Relaxed structures from a DFT study of these cases:
- BCl3 adsorbed on bare Si0.5Ge0.5(100), with buckled dimers (p(2×2))
- the reaction BCl3 → BCl2* + Cl* on bare Si0.5Ge0.5(100), with buckled dimers (p(2×2))

They can include metastable forms and reference structures, such as a clean host or a free molecule. Learned potentials proposed many of the starting structures, and made any amorphous part.

A slab (BCl3Ge28H16Si28), relaxed in r2SCAN+rVV10 with the first 32 atoms held:
76
Lattice="11.0667 0 0 0 11.0667 0 0 0 27.5" pbc="T T F"
H 3.598 0.842 6.015
H 9.121 0.841 6.006
H 4.704 1.916 6.021
H 10.257 1.954 6.036
H 0.807 3.582 6.037
H 6.372 3.599 6.017
H 1.93 4.685 6.029
H 7.483 4.721 6.046
H 9.133 6.326 6.044
H 3.584 6.371 6
H 4.724 7.488 6.036
H 10.237 7.505 6.044
H 0.831 9.102 6.049
H 6.342 9.119 6.042
H 1.928 10.234 6.017
H 7.467 10.225 6.018
Ge 2.767 0 6.959
Ge 8.3 0 6.959
Si 0 2.767 6.959
Ge 5.533 2.767 6.959
Ge 2.767 5.533 6.959
Si 8.3 5.533 6.959
Si 0 8.3 6.959
Si 5.533 8.3 6.959
Si 1.383 1.383 8.343
Ge 6.917 1.383 8.343
Si 4.15 4.15 8.343
Ge 9.683 4.15 8.343
Si 1.383 6.917 8.343
Si 6.917 6.917 8.343
Ge 4.15 9.683 8.343
Ge 9.683 9.683 8.343
Si 2.71 2.828 9.673
Si 0.042 5.525 9.701
Ge 5.547 5.516 9.724
Ge 2.772 8.253 9.74
Si 8.241 8.327 9.686
Si 5.538 11.063 9.718
Ge 0.007 0.032 9.764
Ge 8.349 2.715 9.787
Ge 4.098 1.409 10.984
Ge 9.645 6.919 10.971
Si 1.422 9.683 11.044
Si 1.349 4.144 11.137
Si 6.958 4.138 11.056
Si 9.731 1.378 11.24
Ge 4.183 6.898 11.228
Ge 6.887 9.687 11.175
Ge 5.537 2.78 12.407
Si 8.285 5.543 12.351
Ge 11.056 8.329 12.382
Si 2.77 11.053 12.358
Si 0.037 2.766 12.577
Ge 2.728 5.487 12.622
Si 5.542 8.302 12.639
Ge 8.339 11.054 12.654
Si 1.482 1.329 13.834
Si 7.024 6.876 13.844
Si 4.061 9.73 13.85
Ge 9.605 4.192 13.879
Ge 6.979 1.527 14.032
Ge 4.064 3.986 14.041
Ge 1.436 7.073 13.997
Si 9.632 9.506 13.982
Si 4.856 0.696 14.642
Si 0.628 10.367 14.601
Si 6.174 4.853 14.665
Si 10.382 6.294 14.662
Ge 3.115 2.182 15.521
Ge 8.653 7.814 15.482
Ge 2.376 8.878 15.456
Ge 7.892 3.318 15.556
Cl 5.223 7.101 17.163
Cl 2.625 5.559 17.254
B 3.613 6.881 17.825
Cl 3.099 7.846 19.175

A slab (BCl3Ge28H16Si28), relaxed in r2SCAN+rVV10 with the first 32 atoms held:
76
Lattice="11.0667 0 0 0 11.0667 0 0 0 27.5" pbc="T T F"
H 3.598 0.842 6.015
H 9.121 0.841 6.006
H 4.704 1.916 6.021
H 10.257 1.954 6.036
H 0.807 3.582 6.037
H 6.372 3.599 6.017
H 1.93 4.685 6.029
H 7.483 4.721 6.046
H 9.133 6.326 6.044
H 3.584 6.371 6
H 4.724 7.488 6.036
H 10.237 7.505 6.044
H 0.831 9.102 6.049
H 6.342 9.119 6.042
H 1.928 10.234 6.017
H 7.467 10.225 6.018
Ge 2.767 0 6.959
Ge 8.3 0 6.959
Si 0 2.767 6.959
Ge 5.533 2.767 6.959
Ge 2.767 5.533 6.959
Si 8.3 5.533 6.959
Si 0 8.3 6.959
Si 5.533 8.3 6.959
Si 1.383 1.383 8.343
Ge 6.917 1.383 8.343
Si 4.15 4.15 8.343
Ge 9.683 4.15 8.343
Si 1.383 6.917 8.343
Si 6.917 6.917 8.343
Ge 4.15 9.683 8.343
Ge 9.683 9.683 8.343
Si 2.711 2.829 9.671
Si 0.042 5.523 9.701
Ge 5.547 5.517 9.723
Ge 2.772 8.253 9.741
Si 8.241 8.327 9.685
Si 5.538 11.064 9.718
Ge 0.007 0.029 9.763
Ge 8.35 2.716 9.789
Ge 4.095 1.411 10.982
Ge 9.642 6.915 10.969
Si 1.419 9.679 11.047
Si 1.352 4.143 11.137
Si 6.954 4.139 11.058
Si 9.734 1.377 11.239
Ge 4.186 6.898 11.228
Ge 6.889 9.688 11.175
Ge 5.547 2.769 12.408
Si 8.278 5.546 12.353
Ge 11.057 8.314 12.383
Si 2.764 11.057 12.354
Si 0.045 2.76 12.577
Ge 2.735 5.483 12.623
Si 5.538 8.311 12.638
Ge 8.345 11.052 12.653
Si 1.488 1.327 13.846
Si 4.052 9.74 13.837
Ge 9.612 4.192 13.864
Si 7.011 6.883 13.851
Ge 6.986 1.522 14.029
Ge 4.066 3.976 14.045
Ge 1.461 7.076 14.009
Si 9.649 9.51 13.973
Si 6.183 4.84 14.637
Si 0.648 10.356 14.61
Si 4.872 0.683 14.669
Si 10.408 6.283 14.651
Ge 8.677 7.805 15.447
Ge 3.12 2.18 15.543
Ge 7.896 3.323 15.534
Ge 2.401 8.877 15.488
Cl 8.526 0.011 17.244
Cl 5.873 9.63 17.157
B 7.499 9.781 17.805
Cl 7.98 8.794 19.151

A slab (BCl3Ge28H16Si28), relaxed in r2SCAN+rVV10 with the first 32 atoms held:
76
Lattice="11.0667 0 0 0 11.0667 0 0 0 27.5" pbc="T T F"
H 3.598 0.842 6.015
H 9.121 0.841 6.006
H 4.704 1.916 6.021
H 10.257 1.954 6.036
H 0.807 3.582 6.037
H 6.372 3.599 6.017
H 1.93 4.685 6.029
H 7.483 4.721 6.046
H 9.133 6.326 6.044
H 3.584 6.371 6
H 4.724 7.488 6.036
H 10.237 7.505 6.044
H 0.831 9.102 6.049
H 6.342 9.119 6.042
H 1.928 10.234 6.017
H 7.467 10.225 6.018
Ge 2.767 0 6.959
Ge 8.3 0 6.959
Si 0 2.767 6.959
Ge 5.533 2.767 6.959
Ge 2.767 5.533 6.959
Si 8.3 5.533 6.959
Si 0 8.3 6.959
Si 5.533 8.3 6.959
Si 1.383 1.383 8.343
Ge 6.917 1.383 8.343
Si 4.15 4.15 8.343
Ge 9.683 4.15 8.343
Si 1.383 6.917 8.343
Si 6.917 6.917 8.343
Ge 4.15 9.683 8.343
Ge 9.683 9.683 8.343
Si 2.712 2.818 9.666
Si 0.046 5.527 9.704
Ge 5.553 5.517 9.723
Ge 2.769 8.256 9.74
Si 8.245 8.323 9.688
Si 5.536 11.062 9.721
Ge 11.064 0.04 9.76
Ge 8.346 2.72 9.791
Ge 4.123 1.439 10.993
Ge 9.655 6.927 10.986
Si 1.439 9.719 11.033
Si 1.346 4.125 11.122
Si 6.97 4.159 11.067
Si 9.714 1.368 11.247
Ge 4.179 6.891 11.221
Ge 6.888 9.677 11.17
Si 2.79 0.005 12.35
Ge 5.591 2.778 12.415
Si 8.301 5.558 12.383
Ge 0.017 8.363 12.37
Si 0.033 2.755 12.571
Ge 2.764 5.422 12.594
Si 5.549 8.279 12.632
Ge 8.302 11.059 12.666
Si 1.491 1.341 13.835
Si 4.124 9.784 13.794
Ge 9.566 4.112 13.906
Ge 1.348 6.927 13.907
Si 7.002 6.855 13.877
Ge 6.859 1.469 14.018
Si 9.587 9.481 13.966
Ge 4.058 3.921 14.054
Si 6.17 4.793 14.634
Si 0.517 10.448 14.585
Si 10.298 6.216 14.678
Si 4.949 0.485 15.101
Ge 2.296 8.862 15.067
Ge 7.835 3.23 15.534
Ge 8.633 7.804 15.501
Ge 3.108 2.15 15.564
Cl 5.528 10.741 16.95
B 2.757 8.464 17.024
Cl 3.858 7.149 17.354
Cl 2.053 9.373 18.328

A slab (BCl3Ge28H16Si28), relaxed in r2SCAN+rVV10 with the first 32 atoms held:
76
Lattice="11.0667 0 0 0 11.0667 0 0 0 27.5" pbc="T T F"
H 3.598 0.842 6.015
H 9.121 0.841 6.006
H 4.704 1.916 6.021
H 10.257 1.954 6.036
H 0.807 3.582 6.037
H 6.372 3.599 6.017
H 1.93 4.685 6.029
H 7.483 4.721 6.046
H 9.133 6.326 6.044
H 3.584 6.371 6
H 4.724 7.488 6.036
H 10.237 7.505 6.044
H 0.831 9.102 6.049
H 6.342 9.119 6.042
H 1.928 10.234 6.017
H 7.467 10.225 6.018
Ge 2.767 0 6.959
Ge 8.3 0 6.959
Si 0 2.767 6.959
Ge 5.533 2.767 6.959
Ge 2.767 5.533 6.959
Si 8.3 5.533 6.959
Si 0 8.3 6.959
Si 5.533 8.3 6.959
Si 1.383 1.383 8.343
Ge 6.917 1.383 8.343
Si 4.15 4.15 8.343
Ge 9.683 4.15 8.343
Si 1.383 6.917 8.343
Si 6.917 6.917 8.343
Ge 4.15 9.683 8.343
Ge 9.683 9.683 8.343
Si 2.713 2.822 9.67
Si 0.042 5.518 9.698
Ge 5.549 5.514 9.729
Ge 2.764 8.264 9.737
Si 8.25 8.315 9.688
Si 5.543 11.061 9.718
Ge 11.064 0.043 9.761
Ge 8.349 2.719 9.792
Ge 4.102 1.406 10.984
Ge 9.65 6.9 10.98
Si 1.405 9.691 11.037
Si 1.344 4.132 11.13
Si 6.959 4.138 11.072
Ge 4.179 6.91 11.218
Ge 6.907 9.692 11.171
Si 9.728 1.385 11.254
Si 2.727 0.025 12.338
Ge 5.532 2.778 12.418
Si 8.28 5.545 12.38
Ge 11.025 8.346 12.355
Si 0.046 2.766 12.597
Ge 2.736 5.476 12.594
Si 5.555 8.304 12.621
Ge 8.352 11.045 12.673
Si 4.109 9.802 13.78
Si 1.495 1.336 13.856
Ge 9.586 4.162 13.911
Si 7.036 6.918 13.872
Ge 1.333 6.987 13.926
Ge 6.973 1.516 14.043
Ge 4.081 4.019 14.045
Si 9.719 9.524 13.962
Si 4.829 0.767 14.67
Si 6.188 4.886 14.655
Si 10.284 6.284 14.691
Ge 2.238 8.964 15.06
Si 0.443 10.655 15.051
Ge 3.092 2.249 15.529
Ge 8.653 7.892 15.49
Ge 7.856 3.317 15.556
B 10.993 0.047 16.935
Cl 2.93 8.423 17.063
Cl 10.715 1.716 17.384
Cl 10.705 9.858 18.108

A slab (BCl3Ge28H16Si28), relaxed in r2SCAN+rVV10 with the first 32 atoms held:
76
Lattice="11.0667 0 0 0 11.0667 0 0 0 27.5" pbc="T T F"
H 3.598 0.842 6.015
H 9.121 0.841 6.006
H 4.704 1.916 6.021
H 10.257 1.954 6.036
H 0.807 3.582 6.037
H 6.372 3.599 6.017
H 1.93 4.685 6.029
H 7.483 4.721 6.046
H 9.133 6.326 6.044
H 3.584 6.371 6
H 4.724 7.488 6.036
H 10.237 7.505 6.044
H 0.831 9.102 6.049
H 6.342 9.119 6.042
H 1.928 10.234 6.017
H 7.467 10.225 6.018
Ge 2.767 0 6.959
Ge 8.3 0 6.959
Si 0 2.767 6.959
Ge 5.533 2.767 6.959
Ge 2.767 5.533 6.959
Si 8.3 5.533 6.959
Si 0 8.3 6.959
Si 5.533 8.3 6.959
Si 1.383 1.383 8.343
Ge 6.917 1.383 8.343
Si 4.15 4.15 8.343
Ge 9.683 4.15 8.343
Si 1.383 6.917 8.343
Si 6.917 6.917 8.343
Ge 4.15 9.683 8.343
Ge 9.683 9.683 8.343
Si 2.712 2.825 9.676
Si 0.049 5.517 9.7
Ge 5.55 5.516 9.725
Ge 2.769 8.256 9.742
Si 8.242 8.325 9.686
Si 5.531 11.061 9.716
Ge 0.006 0.026 9.767
Ge 8.347 2.727 9.782
Ge 4.082 1.388 10.99
Ge 9.621 6.878 10.961
Si 6.93 4.11 11.068
Si 1.367 4.155 11.144
Si 1.405 9.664 11.063
Si 9.74 1.398 11.222
Ge 4.189 6.909 11.221
Ge 6.893 9.696 11.17
Ge 5.488 2.769 12.409
Si 8.256 5.528 12.352
Ge 11.018 8.283 12.372
Si 2.746 11.038 12.384
Ge 8.306 0.059 12.625
Si 0.048 2.775 12.571
Ge 2.774 5.482 12.63
Si 5.533 8.333 12.635
Si 6.951 6.833 13.81
Si 1.531 1.412 13.866
Ge 9.598 4.175 13.869
Si 9.723 9.663 13.889
Si 4.077 9.766 13.869
Ge 6.987 1.59 14.049
Ge 4.192 4.041 14.021
Ge 1.513 7.11 13.986
Si 4.869 0.753 14.634
Si 10.536 6.185 14.638
Si 0.734 10.44 14.616
Si 6.097 5.052 15.103
Ge 8.781 7.803 15.074
Ge 3.172 2.282 15.517
Ge 2.42 8.892 15.506
Ge 7.907 3.349 15.597
Cl 5.515 5.866 16.949
B 8.313 8.139 17.04
Cl 7.362 9.544 17.448
Cl 8.871 7.058 18.283

A slab (BCl3Ge28H16Si28), relaxed in r2SCAN+rVV10 with the first 32 atoms held:
76
Lattice="11.0667 0 0 0 11.0667 0 0 0 27.5" pbc="T T F"
H 3.598 0.842 6.015
H 9.121 0.841 6.005
H 4.704 1.916 6.021
H 10.257 1.954 6.036
H 0.807 3.582 6.037
H 6.372 3.599 6.017
H 1.93 4.685 6.029
H 7.483 4.721 6.046
H 9.133 6.326 6.044
H 3.584 6.371 6
H 4.724 7.489 6.036
H 10.237 7.505 6.044
H 0.831 9.102 6.049
H 6.342 9.119 6.042
H 1.928 10.234 6.017
H 7.467 10.225 6.018
Ge 2.767 0 6.959
Ge 8.3 0 6.959
Si 0 2.767 6.959
Ge 5.533 2.767 6.959
Ge 2.767 5.533 6.959
Si 8.3 5.533 6.959
Si 0 8.3 6.959
Si 5.533 8.3 6.959
Si 1.383 1.383 8.343
Ge 6.917 1.383 8.343
Si 4.15 4.15 8.343
Ge 9.683 4.15 8.343
Si 1.383 6.917 8.343
Si 6.917 6.917 8.343
Ge 4.15 9.683 8.343
Ge 9.683 9.683 8.343
Si 2.716 2.818 9.668
Si 0.038 5.528 9.706
Ge 5.544 5.524 9.719
Ge 2.769 8.26 9.738
Si 8.24 8.325 9.69
Si 5.548 11.053 9.715
Ge 0.005 0.032 9.765
Ge 8.342 2.725 9.789
Ge 4.111 1.401 10.971
Ge 9.641 6.922 10.986
Si 1.355 4.134 11.127
Si 6.953 4.16 11.06
Si 1.419 9.684 11.05
Si 9.715 1.37 11.236
Ge 4.19 6.911 11.221
Ge 6.892 9.68 11.19
Si 2.812 11.023 12.341
Ge 5.567 2.757 12.371
Si 8.283 5.546 12.379
Ge 11.065 8.322 12.397
Si 0.024 2.766 12.558
Ge 2.722 5.502 12.595
Si 5.535 8.302 12.662
Ge 8.333 11.061 12.676
Si 1.432 1.262 13.768
Ge 9.593 4.158 13.891
Si 7.048 6.915 13.892
Si 4.044 9.722 13.868
Ge 6.894 1.514 13.995
Ge 4.177 4.081 13.962
Ge 1.424 7.042 14.01
Si 9.647 9.513 13.996
Si 0.668 10.289 14.629
Si 6.295 4.855 14.677
Si 10.376 6.256 14.667
Si 5.059 0.382 15.096
Ge 3.29 2.085 15.086
Ge 7.902 3.237 15.547
Ge 8.698 7.822 15.506
Ge 2.41 8.809 15.489
B 5.576 10.989 16.977
Cl 2.574 2.614 17.084
Cl 5.808 9.317 17.44
Cl 5.904 1.18 18.138
